Relaxed structures: Pnma SnSe(100) on Fmmm Cs2P3(001)

5 cells of SnSe(100) on 2 of Cs2P3(001), with [02-1] along [100]; the film is strained by +4.3% and −4.9% in the plane and +0.6% along its normal. The learned potential PET-MAD placed the film on the substrate, for up to three pairs of terminations. DFT then relaxed up to 6 Å on each side of the interface, with the rest of the substrate held and the rest of the film rigid, and the same atoms of each slab alone.

The interface (24 Cs, 36 P, 40 Se and 40 Sn atoms), relaxed in r2SCAN+rVV10:
140
Lattice="-6.4676 6.849 0 -7.2529 -6.849 0 0 0 60.48" pbc="T T F"
Cs -7.056 -3.422 7.449
Cs -6.663 3.427 7.449
P -10.487 -3.421 8.832
P -3.627 -3.421 8.832
P -9.217 -4.757 9.908
P -4.905 -2.088 9.91
P -8.824 2.092 9.908
P -4.512 4.761 9.91
Cs -8.426 -1.41 10.99
Cs -1.566 -1.41 10.99
Cs -12.155 1.411 10.992
Cs -5.295 1.411 10.992
P -9.197 -4.754 12.05
P -8.804 2.095 12.05
P -4.923 -2.098 12.053
P -4.531 4.751 12.053
P -3.627 -3.425 13.142
P -3.234 3.424 13.142
Cs -7.057 -3.424 14.728
Cs -10.29 0 14.728
Cs -3.43 0 14.728
Cs -6.664 3.425 14.728
P -6.86 0 16.313
P 0 0 16.313
P -5.589 -1.346 17.399
P -8.131 1.346 17.399
P -1.271 1.346 17.399
P -5.196 5.503 17.399
Cs -5.164 -4.877 18.47
Cs -8.949 -1.972 18.47
Cs -2.088 -1.972 18.47
Cs -4.772 1.972 18.47
P -5.589 -1.346 19.542
P -8.131 1.346 19.542
P -1.271 1.346 19.542
P -5.196 5.503 19.542
P -6.86 0 20.628
P 0 0 20.628
Cs -7.057 -3.424 22.213
Cs -10.29 0 22.213
Cs -3.43 0 22.213
Cs -6.664 3.425 22.213
P -3.626 -3.424 23.799
P -3.234 3.424 23.799
P -9.173 -4.738 24.907
P -4.934 -2.106 24.904
P -8.786 2.103 24.899
P -4.546 4.74 24.905
Cs -8.44 -1.413 25.997
Cs -1.569 -1.414 26.022
Cs -12.152 1.412 26.017
Cs -5.278 1.41 25.992
P -9.211 -4.763 27.049
P -4.888 -2.079 27.044
P -8.829 2.072 27.038
P -4.516 4.759 27.047
P -10.485 -3.421 28.144
P -10.092 3.418 28.142
Cs -7.061 -3.297 29.601
Cs -6.65 3.269 29.59
Sn -10.096 0.231 32.588
Sn -7.652 -5.364 32.74
Sn -6.032 -1.05 32.684
Sn -4.332 2.978 32.678
Sn -8.565 4.395 32.715
Se -5.087 -4.189 32.882
Se -9.062 -2.798 32.897
Se -3.46 0.005 32.947
Se -7.503 1.342 32.865
Se -5.921 5.423 32.885
Se -6.269 -1.396 35.33
Se -10.308 -0.035 35.284
Se -4.659 2.721 35.343
Se -7.881 -5.527 35.39
Se -8.734 4.078 35.364
Sn -4.866 -3.858 35.618
Sn -8.872 -2.451 35.628
Sn -7.273 1.661 35.615
Sn -5.635 5.734 35.632
Sn -3.243 0.292 35.701
Sn -7.195 -3.93 38.371
Sn -11.233 -2.56 38.371
Sn -1.55 -1.191 38.371
Sn -5.588 0.179 38.371
Sn -9.625 1.549 38.371
Se -4.146 -2.191 38.698
Se -8.184 -0.821 38.698
Se -12.221 0.549 38.698
Se -2.538 1.918 38.698
Se -6.576 3.288 38.698
Se -6.969 -3.563 41.094
Se -11.007 -2.193 41.094
Se -1.324 -0.824 41.094
Se -5.361 0.546 41.094
Se -9.399 1.916 41.094
Sn -4.368 -2.561 41.421
Sn -8.406 -1.191 41.421
Sn -12.444 0.179 41.421
Sn -2.761 1.549 41.421
Sn -6.798 2.918 41.421
Sn -7.59 -5.056 44.147
Sn -5.982 -0.947 44.147
Sn -10.02 0.423 44.147
Sn -4.375 3.163 44.147
Sn -8.412 4.532 44.147
Se -4.999 -4.055 44.477
Se -9.037 -2.685 44.477
Se -3.391 0.054 44.477
Se -7.429 1.424 44.477
Se -5.821 5.533 44.477
Se -7.826 -5.428 46.869
Se -6.218 -1.319 46.869
Se -10.256 0.051 46.869
Se -4.61 2.79 46.869
Se -8.648 4.16 46.869
Sn -4.772 -3.691 47.202
Sn -8.809 -2.321 47.202
Sn -3.164 0.419 47.202
Sn -7.202 1.789 47.202
Sn -5.594 5.898 47.202
Sn -7.131 -3.865 49.989
Sn -11.168 -2.495 49.989
Sn -1.486 -1.125 49.989
Sn -5.523 0.244 49.989
Sn -9.561 1.614 49.989
Se -4.099 -2.161 50.262
Se -8.136 -0.791 50.262
Se -12.174 0.579 50.262
Se -2.491 1.949 50.262
Se -6.528 3.318 50.262
Se -6.925 -3.531 52.683
Se -10.963 -2.161 52.683
Se -1.28 -0.791 52.683
Se -5.318 0.578 52.683
Se -9.355 1.948 52.683
Sn -4.323 -2.481 52.963
Sn -8.361 -1.111 52.963
Sn -12.398 0.259 52.963
Sn -2.715 1.629 52.963
Sn -6.753 2.999 52.963

The strained slab of Pnma SnSe(100) alone (40 Se and 40 Sn atoms), relaxed in r2SCAN+rVV10:
80
Lattice="-6.4676 6.849 0 -7.2529 -6.849 0 0 0 33.6" pbc="T T F"
Sn -7.635 -5.217 6.645
Sn -6.026 -1.107 6.645
Sn -10.064 0.263 6.644
Sn -4.419 3.002 6.645
Sn -8.456 4.372 6.645
Se -5.052 -4.148 6.909
Se -9.089 -2.778 6.909
Se -3.444 -0.038 6.909
Se -7.481 1.332 6.909
Se -5.874 5.441 6.91
Se -7.875 -5.523 9.328
Se -6.268 -1.414 9.328
Se -10.305 -0.044 9.327
Se -4.66 2.696 9.328
Se -8.697 4.065 9.328
Sn -4.832 -3.827 9.614
Sn -8.869 -2.458 9.613
Sn -3.224 0.282 9.613
Sn -7.262 1.652 9.614
Sn -5.654 5.761 9.614
Sn -7.182 -3.981 12.391
Sn -11.22 -2.611 12.391
Sn -1.537 -1.242 12.391
Sn -5.575 0.128 12.391
Sn -9.612 1.498 12.391
Se -4.133 -2.242 12.719
Se -8.171 -0.872 12.719
Se -12.208 0.498 12.719
Se -2.525 1.867 12.719
Se -6.563 3.237 12.719
Se -6.956 -3.614 15.115
Se -10.993 -2.244 15.115
Se -1.311 -0.875 15.115
Se -5.348 0.495 15.115
Se -9.386 1.865 15.115
Sn -4.355 -2.612 15.441
Sn -8.393 -1.242 15.441
Sn -12.43 0.128 15.441
Sn -2.748 1.498 15.441
Sn -6.785 2.867 15.441
Sn -7.577 -5.107 18.167
Sn -5.969 -0.998 18.167
Sn -10.007 0.372 18.167
Sn -4.361 3.112 18.167
Sn -8.399 4.481 18.167
Se -4.986 -4.106 18.498
Se -9.024 -2.736 18.498
Se -3.378 0.003 18.498
Se -7.416 1.373 18.498
Se -5.808 5.482 18.498
Se -7.812 -5.479 20.889
Se -6.205 -1.37 20.889
Se -10.242 0 20.889
Se -4.597 2.739 20.889
Se -8.635 4.109 20.889
Sn -4.759 -3.742 21.222
Sn -8.796 -2.372 21.222
Sn -3.151 0.368 21.222
Sn -7.189 1.738 21.222
Sn -5.581 5.847 21.222
Sn -7.118 -3.916 24.009
Sn -11.155 -2.546 24.009
Sn -1.472 -1.176 24.009
Sn -5.51 0.193 24.009
Sn -9.548 1.563 24.009
Se -4.085 -2.212 24.282
Se -8.123 -0.842 24.282
Se -12.161 0.528 24.282
Se -2.478 1.898 24.282
Se -6.515 3.267 24.282
Se -6.912 -3.582 26.703
Se -10.95 -2.212 26.703
Se -1.267 -0.842 26.703
Se -5.305 0.527 26.703
Se -9.342 1.897 26.703
Sn -4.31 -2.532 26.984
Sn -8.348 -1.162 26.984
Sn -12.385 0.208 26.984
Sn -2.702 1.578 26.984
Sn -6.74 2.947 26.984
